Relaxed surfaces of Y2Zn7Al (P4mm)

Miller indices refer to the conventional cell with roughly a = 4.1 Å, c = 10.7 Å. A slab's termination, or an adsorbate's site, needn't be the most stable one. Unless it was free, the lattice is the bulk crystal's, which may come from another functional.

A (112) slab (3 Al, 6 Y and 21 Zn atoms), relaxed in RPBE with the first 18 atoms held:
30
Lattice="5.9741 0 0 0 12.2194 0 0 0 21.7177" pbc="T T F"
Al 0 0.543 6.299
Zn 0 6.631 6.55
Zn 1.663 10.89 6.778
Zn 4.311 10.89 6.778
Zn 1.636 4.663 6.903
Zn 4.338 4.663 6.903
Y 2.987 1.652 7.11
Y 2.987 7.928 7.243
Zn 0 9.002 7.442
Zn 0 2.745 7.49
Zn 2.987 5.311 9.006
Al 2.987 11.43 9.011
Y 0 0.268 9.604
Zn 1.494 3.329 9.607
Zn 4.481 3.329 9.607
Y 0 6.378 9.604
Zn 1.494 9.419 9.596
Zn 4.481 9.419 9.596
Zn 2.987 1.338 10.244
Zn 2.987 7.434 10.249
Zn 0 3.79 11.738
Al 0 9.869 11.798
Y 2.987 4.888 11.976
Y 2.987 10.974 12.023
Zn 1.666 1.933 12.405
Zn 4.308 1.933 12.405
Zn 1.68 8.001 12.405
Zn 4.294 8.001 12.405
Zn 0 0.032 12.712
Zn 0 6.1 12.695

A (112) slab with N added as an adsorbate (3 Al, 1 N, 6 Y and 21 Zn atoms), relaxed in RPBE with the first 18 atoms held:
31
Lattice="5.9741 0 0 0 12.2194 0 0 0 21.7177" pbc="T T F"
Zn 0 0.045 6.511
Zn 0 6.115 6.527
Zn 1.668 1.94 6.836
Zn 4.306 1.94 6.836
Zn 1.685 8.005 6.853
Zn 4.289 8.005 6.853
Y 2.987 4.902 7.246
Y 2.987 10.989 7.198
Al 0 9.88 7.418
Zn 0 3.803 7.48
Zn 2.987 1.354 9.006
Zn 2.987 7.433 9.022
Y 0 0.268 9.614
Zn 1.494 3.329 9.611
Zn 4.481 3.329 9.611
Y 0 6.378 9.614
Zn 1.494 9.419 9.622
Zn 4.481 9.419 9.622
Zn 2.98 5.322 10.262
Al 2.862 11.428 10.406
N 1.484 0.189 11.381
Zn 0.034 8.867 11.727
Zn 5.919 2.902 11.848
Y 3.014 7.885 11.993
Y 3.002 1.713 12.07
Zn 1.676 4.673 12.413
Zn 4.264 4.78 12.433
Zn 4.39 10.721 12.527
Al 0.127 0.465 12.746
Zn 0.029 6.578 12.729
Zn 1.723 10.514 12.863

A (112) slab (3 Al, 6 Y and 21 Zn atoms), relaxed in RPBE with the first 18 atoms held:
30
Lattice="5.9741 0 0 0 12.2194 0 0 0 21.7177" pbc="T T F"
Zn 0 0.045 6.511
Zn 0 6.115 6.527
Zn 1.668 1.94 6.836
Zn 4.306 1.94 6.836
Zn 1.685 8.005 6.853
Zn 4.289 8.005 6.853
Y 2.987 4.902 7.246
Y 2.987 10.989 7.198
Al 0 9.88 7.418
Zn 0 3.803 7.48
Zn 2.987 1.354 9.006
Zn 2.987 7.433 9.022
Y 0 0.268 9.614
Zn 1.494 3.329 9.611
Zn 4.481 3.329 9.611
Y 0 6.378 9.614
Zn 1.494 9.419 9.622
Zn 4.481 9.419 9.622
Zn 2.984 5.337 10.285
Al 2.985 11.424 10.272
Zn 0.009 2.784 11.731
Zn 0.008 9.041 11.788
Y 2.995 7.972 11.985
Y 2.993 1.688 12.117
Zn 1.643 4.683 12.379
Zn 4.355 4.69 12.359
Zn 1.665 10.912 12.503
Zn 4.326 10.917 12.488
Zn 0.02 6.665 12.668
Al 0.012 0.584 12.927
